Relaxed crystal structures

Mn7InN2 (Fm-3m), relaxed in r2SCAN:
{"group": "Fm-3m", "cell": {"a": 8.017}, "sites": [["In", "4a", 0, 0, 0], ["Mn", "4b", 0.5, 0.5, 0.5], ["Mn", "24d", 0, 0.25, 0.25], ["N", "8c", 0.25, 0.25, 0.25]]}

Y2Co2In (P4/mbm), relaxed in r2SCAN:
{"group": "P4/mbm", "cell": {"a": 7.445, "c": 3.717}, "sites": [["Y", "4h", 0.1823, 0.6823, 0.5], ["Co", "4g", 0.3925, 0.8925, 0], ["In", "2a", 0, 0, 0]]}
